Relaxed structures: P-62m NaO(10-10) on Fm-3m RbBr(110)

4 cells of NaO(10-10) on 3 of RbBr(110), with [0001] along [1-1-2]; the film is strained by −2.8% and −4.6% in the plane and +2.3% along its normal. The learned potential PET-MAD placed the film on the substrate, for up to three pairs of terminations. DFT then relaxed up to 6 Å on each side of the interface, with the rest of the substrate held and the rest of the film rigid, and the same atoms of each slab alone.

The interface (24 Br, 96 Na, 96 O and 24 Rb atoms), relaxed in r2SCAN+rVV10:
240
Lattice="4.8483 6.8565 0 -9.6966 6.8565 0 0 0 53.76" pbc="T T F"
Rb -2.432 3.425 7.14
Rb 2.417 3.425 7.14
Br -7.259 6.854 7.125
Br -2.41 6.854 7.125
Br 2.438 6.854 7.125
Rb -2.432 10.281 7.14
Br -4.853 3.432 9.447
Br -0.005 3.432 9.447
Br -4.853 10.288 9.447
Rb -9.69 6.859 9.454
Rb -4.842 6.859 9.454
Rb 0.007 6.859 9.454
Rb -2.424 3.428 11.917
Rb 2.424 3.428 11.917
Br -7.272 6.856 11.917
Br -2.424 6.856 11.917
Br 2.424 6.856 11.917
Rb -2.424 10.285 11.917
Rb 0 0 14.341
Br -4.848 3.428 14.341
Br 0 3.428 14.341
Rb -4.848 6.856 14.341
Rb 0 6.856 14.341
Br -4.848 10.285 14.341
Rb -2.424 3.428 16.766
Rb 2.424 3.428 16.766
Br -7.272 6.856 16.766
Br -2.424 6.856 16.766
Br 2.424 6.856 16.766
Rb -2.424 10.285 16.766
Rb 0 0 19.19
Br -4.848 3.428 19.19
Br 0 3.428 19.19
Rb -4.848 6.856 19.19
Rb 0 6.856 19.19
Br -4.848 10.285 19.19
Rb -2.373 3.377 21.477
Br -2.423 6.88 21.546
Rb -2.512 10.316 21.525
Rb 2.373 3.469 21.734
Br 2.49 6.814 21.677
Br -7.243 6.902 21.776
Br 0.025 10.215 23.538
Rb -4.581 6.561 24.015
Rb -0.012 0.241 24.197
Br -0.49 3.826 24.226
Br -4.755 10.103 24.221
Rb -0.975 7.329 24.613
Na 1.769 4.762 25.744
Na -5.795 4.175 25.994
O 2.797 6.75 26.005
O -3.233 6.604 26.52
Na -1.135 1.849 26.613
Na -1.945 4.745 26.563
O -4.085 5.356 26.612
Na -3.87 8.724 26.606
O -1.804 9.085 26.603
Na -4.28 11.501 26.64
O 1.053 1.88 26.8
O 3.995 6.274 26.796
O -7.557 9.787 26.881
Na -6.706 7.743 27.006
Na 1.001 7.657 26.972
O -0.453 9.222 27.229
O -7.262 5.548 27.45
O -0.03 5.672 27.388
Na -1.616 7.376 28.232
Na 0.511 3.519 28.336
O -1.761 3.208 28.384
Na -9.02 7.221 28.432
O -2.549 1.919 28.535
Na -3.987 3.71 28.476
Na -4.526 6.481 28.474
O -5.066 8.695 28.549
O -4.285 9.999 28.467
Na -1.992 10.301 28.513
Na 2.692 6.518 28.552
Na -6.427 10.53 28.619
O -6.992 6.108 28.835
O 0.345 6.104 28.799
Na -1.617 4.851 30.028
Na -6.65 8.113 30.106
Na 0.617 8.157 30.058
Na -4.063 11.668 30.09
O -2.997 6.585 30.249
O 0.922 1.933 30.28
O 1.812 3.162 30.315
O -3.842 5.318 30.301
O 3.409 5.305 30.315
O 4.255 6.568 30.293
O -1.509 8.822 30.293
O -0.595 10.037 30.332
Na -1.343 1.956 30.446
Na -3.78 8.753 30.444
Na -6.083 5.298 30.687
Na 1.155 5.289 30.687
Na -3.781 3.632 31.945
Na -8.629 7.06 31.945
Na -1.356 7.06 31.945
Na -6.205 10.488 31.945
O -1.483 3.65 32.106
O -0.551 4.861 32.106
O -6.332 7.078 32.106
O 0.941 7.078 32.106
O -5.399 8.289 32.106
O 1.873 8.289 32.106
O -3.908 10.507 32.106
O -2.975 11.717 32.106
Na 0.696 3.032 32.273
Na -4.153 6.461 32.273
Na 3.12 6.461 32.273
Na -1.728 9.889 32.273
O -0.249 0.207 33.911
O 0.655 1.416 33.911
Na -1.566 2.076 33.911
O -5.097 3.635 33.911
O 2.175 3.635 33.911
O -4.193 4.844 33.911
O 3.079 4.844 33.911
Na -1.939 4.92 33.912
Na -6.414 5.504 33.911
Na 0.858 5.504 33.911
O -2.673 7.063 33.911
Na -6.787 8.348 33.912
O -1.769 8.272 33.911
Na 0.485 8.348 33.912
Na -3.99 8.932 33.911
Na -4.363 11.776 33.912
Na 0.696 3.031 35.55
Na -4.152 6.459 35.55
Na 3.12 6.459 35.55
Na -1.728 9.887 35.55
O -1.483 3.651 35.714
O -0.55 4.86 35.719
O -6.331 7.079 35.714
O 0.941 7.079 35.714
O -5.399 8.288 35.719
O 1.874 8.288 35.719
O -3.907 10.507 35.714
O -2.974 11.716 35.719
Na -3.78 3.63 35.877
Na -8.628 7.059 35.877
Na -1.356 7.059 35.877
Na -6.204 10.487 35.877
Na -1.356 1.918 37.354
Na -6.205 5.346 37.354
Na 1.068 5.346 37.354
Na -3.781 8.774 37.354
O 0.941 1.936 37.516
O 1.873 3.146 37.516
O -3.907 5.364 37.516
O 3.365 5.364 37.516
O -2.975 6.575 37.516
O 4.298 6.575 37.516
O -1.483 8.793 37.516
O -0.551 10.003 37.516
Na -1.728 4.747 37.683
Na -6.577 8.175 37.683
Na 0.696 8.175 37.683
Na -4.153 11.603 37.683
O -2.673 1.921 39.321
O -1.769 3.13 39.321
Na 0.485 3.205 39.321
Na -3.99 3.79 39.32
O -7.521 5.349 39.321
O -0.249 5.349 39.321
O -6.617 6.558 39.321
Na -4.363 6.634 39.321
O 0.655 6.558 39.321
Na 2.909 6.634 39.321
Na -8.838 7.218 39.32
Na -1.566 7.218 39.32
O -5.097 8.777 39.321
O -4.193 9.987 39.321
Na -1.939 10.062 39.321
Na -6.414 10.647 39.32
Na -1.728 4.745 40.96
Na -6.576 8.173 40.96
Na 0.696 8.173 40.96
Na -4.152 11.601 40.96
O 0.941 1.937 41.124
O 1.874 3.145 41.129
O -3.907 5.365 41.124
O 3.366 5.365 41.124
O -2.974 6.574 41.129
O 4.298 6.574 41.129
O -1.483 8.793 41.124
O -0.55 10.002 41.129
Na -1.356 1.916 41.286
Na -6.204 5.344 41.286
Na 1.068 5.344 41.286
Na -3.78 8.773 41.286
Na -3.776 3.637 42.766
Na -8.624 7.065 42.766
Na -1.352 7.065 42.766
Na -6.2 10.493 42.766
O -1.455 3.629 42.901
O -0.569 4.869 42.903
O -6.303 7.057 42.901
O 0.969 7.057 42.901
O -5.418 8.297 42.903
O 1.855 8.297 42.903
O -3.879 10.485 42.901
O -2.994 11.725 42.903
Na 0.705 3.039 43.107
Na -4.143 6.467 43.107
Na 3.13 6.467 43.107
Na -1.719 9.895 43.107
Na -1.575 2.08 44.733
Na -1.935 4.911 44.684
Na -6.423 5.508 44.733
Na 0.849 5.508 44.733
Na -6.784 8.339 44.684
Na 0.489 8.339 44.684
Na -3.999 8.937 44.733
Na -4.36 11.768 44.684
O -0.222 0.197 44.809
O 0.651 1.431 44.813
O -5.071 3.626 44.809
O 2.202 3.626 44.809
O -4.197 4.859 44.813
O 3.076 4.859 44.813
O -2.646 7.054 44.809
O -1.773 8.287 44.813
Na 0.609 3.102 46.397
O -1.463 3.652 46.444
Na -4.239 6.53 46.397
Na 3.033 6.53 46.397
O -6.311 7.08 46.444
O 0.961 7.08 46.444
Na -1.815 9.958 46.397
O -3.887 10.508 46.444
O -0.591 4.881 46.465
O -5.439 8.309 46.465
O 1.833 8.309 46.465
O -3.015 11.738 46.465
Na -3.601 3.516 46.653
Na -8.449 6.945 46.653
Na -1.177 6.945 46.653
Na -6.025 10.373 46.653

The strained slab of P-62m NaO(10-10) alone (96 Na and 96 O atoms), relaxed in r2SCAN+rVV10:
192
Lattice="4.8483 6.8565 0 -9.6966 6.8565 0 0 0 34.56" pbc="T T F"
Na -5.315 4.464 6.898
Na 2.209 4.81 6.901
O 3.151 6.705 7.268
O -1.944 9.807 7.262
Na -1.171 1.928 7.501
Na -3.721 8.601 7.5
O 1.005 1.79 7.718
O -3.49 5.228 7.721
O -2.857 6.598 7.719
O -7.602 9.69 7.725
Na 0.801 7.614 7.873
Na -3.572 11.7 7.876
O -0.683 9.318 7.98
O -5.673 12.528 7.987
Na -1.364 5.03 8.069
Na -6.72 7.748 8.079
O 0.74 5.399 8.729
O -6.351 5.644 8.742
Na 0.653 3.228 9.418
Na -3.956 3.714 9.409
Na -4.333 6.455 9.418
Na -9.288 7.231 9.402
Na -1.728 7.624 9.409
Na -6.329 10.632 9.41
O -2.571 1.928 9.478
O -1.652 3.141 9.457
Na 2.612 6.496 9.512
O -5.024 8.65 9.459
O -4.187 9.921 9.481
Na -1.921 10.368 9.515
O -7.418 5.976 9.781
O 0.084 6.287 9.782
Na -1.661 4.839 11.081
Na -6.635 8.097 11.078
Na 0.667 8.175 11.113
Na -4.151 11.648 11.113
O 0.942 1.908 11.299
O 1.854 3.131 11.319
O 3.355 5.316 11.317
O -3.854 5.352 11.316
O -2.993 6.611 11.302
O 4.193 6.583 11.312
O -1.481 8.853 11.309
O -0.558 10.059 11.319
Na -1.354 1.943 11.463
Na -3.798 8.77 11.464
Na -6.133 5.341 11.581
Na 1.105 5.289 11.585
Na -3.787 3.635 12.947
Na -8.636 7.064 12.947
Na -1.363 7.064 12.947
Na -6.211 10.492 12.947
O -1.49 3.654 13.109
O -0.557 4.864 13.108
O -6.338 7.082 13.109
O 0.934 7.082 13.109
O -5.406 8.292 13.108
O 1.867 8.292 13.108
O -3.914 10.51 13.109
O -2.981 11.72 13.108
Na 0.689 3.036 13.276
Na -4.159 6.464 13.276
Na 3.113 6.464 13.276
Na -1.735 9.892 13.276
O -0.256 0.21 14.914
O 0.648 1.419 14.914
Na -1.573 2.079 14.913
O -5.104 3.638 14.914
O 2.169 3.638 14.914
O -4.2 4.848 14.914
O 3.072 4.848 14.914
Na -1.946 4.923 14.914
Na -6.421 5.508 14.913
Na 0.851 5.508 14.913
O -2.68 7.067 14.914
O -1.776 8.276 14.914
Na -6.794 8.351 14.914
Na 0.479 8.351 14.914
Na -3.997 8.936 14.913
Na -4.37 11.779 14.914
Na 0.69 3.034 16.553
Na -4.159 6.462 16.553
Na 3.114 6.462 16.553
Na -1.735 9.891 16.553
O -1.489 3.654 16.717
O -0.557 4.863 16.721
O -6.338 7.082 16.717
O 0.935 7.082 16.717
O -5.405 8.291 16.721
O 1.867 8.291 16.721
O -3.914 10.511 16.717
O -2.981 11.72 16.721
Na -3.787 3.634 16.88
Na -8.635 7.062 16.88
Na -1.363 7.062 16.88
Na -6.211 10.49 16.88
Na -1.363 1.921 18.357
Na -6.211 5.349 18.357
Na 1.061 5.349 18.357
Na -3.787 8.778 18.357
O 0.934 1.94 18.519
O 1.867 3.15 18.518
O -3.914 5.368 18.519
O 3.358 5.368 18.519
O -2.982 6.578 18.518
O 4.291 6.578 18.518
O -1.49 8.796 18.519
O -0.557 10.006 18.518
Na -1.735 4.75 18.686
Na -6.583 8.178 18.686
Na 0.689 8.178 18.686
Na -4.159 11.606 18.686
O -2.68 1.924 20.323
O -1.776 3.134 20.324
Na 0.479 3.209 20.324
Na -3.997 3.793 20.323
O -7.528 5.353 20.323
O -0.256 5.353 20.323
O -6.624 6.562 20.324
Na -4.37 6.637 20.324
O 0.648 6.562 20.324
Na 2.903 6.637 20.324
Na -8.845 7.222 20.323
Na -1.573 7.222 20.323
O -5.104 8.781 20.323
O -4.2 9.99 20.324
Na -1.946 10.065 20.324
Na -6.421 10.65 20.323
Na -1.735 4.748 21.963
Na -6.583 8.177 21.963
Na 0.69 8.177 21.963
Na -4.159 11.605 21.963
O 0.935 1.94 22.127
O 1.867 3.149 22.131
O -3.914 5.368 22.127
O 3.359 5.368 22.127
O -2.981 6.577 22.131
O 4.291 6.577 22.131
O -1.489 8.797 22.127
O -0.557 10.005 22.131
Na -1.363 1.919 22.289
Na -6.211 5.348 22.289
Na 1.062 5.348 22.289
Na -3.787 8.776 22.289
Na -3.783 3.64 23.769
Na -8.631 7.068 23.769
Na -1.359 7.068 23.769
Na -6.207 10.497 23.769
O -1.462 3.632 23.904
O -0.576 4.872 23.906
O -6.31 7.061 23.904
O 0.962 7.061 23.904
O -5.424 8.3 23.906
O 1.848 8.3 23.906
O -3.886 10.489 23.904
O -3 11.729 23.906
Na 0.699 3.042 24.109
Na -4.15 6.47 24.109
Na 3.123 6.47 24.109
Na -1.726 9.899 24.109
Na -1.582 2.084 25.735
Na -1.942 4.914 25.687
Na -6.43 5.512 25.735
Na 0.843 5.512 25.735
Na -6.79 8.343 25.687
Na 0.482 8.343 25.687
Na -4.006 8.94 25.735
Na -4.366 11.771 25.687
O -0.229 0.201 25.811
O 0.645 1.434 25.815
O -5.077 3.629 25.811
O 2.195 3.629 25.811
O -4.203 4.862 25.815
O 3.069 4.862 25.815
O -2.653 7.057 25.811
O -1.779 8.291 25.815
Na 0.602 3.105 27.4
O -1.47 3.655 27.447
Na -4.246 6.534 27.4
Na 3.026 6.534 27.4
O -6.318 7.083 27.447
O 0.954 7.083 27.447
Na -1.822 9.962 27.4
O -3.894 10.512 27.447
O -0.598 4.885 27.468
O -5.446 8.313 27.468
O 1.827 8.313 27.468
O -3.022 11.741 27.468
Na -3.608 3.52 27.655
Na -8.456 6.948 27.655
Na -1.183 6.948 27.655
Na -6.032 10.376 27.655
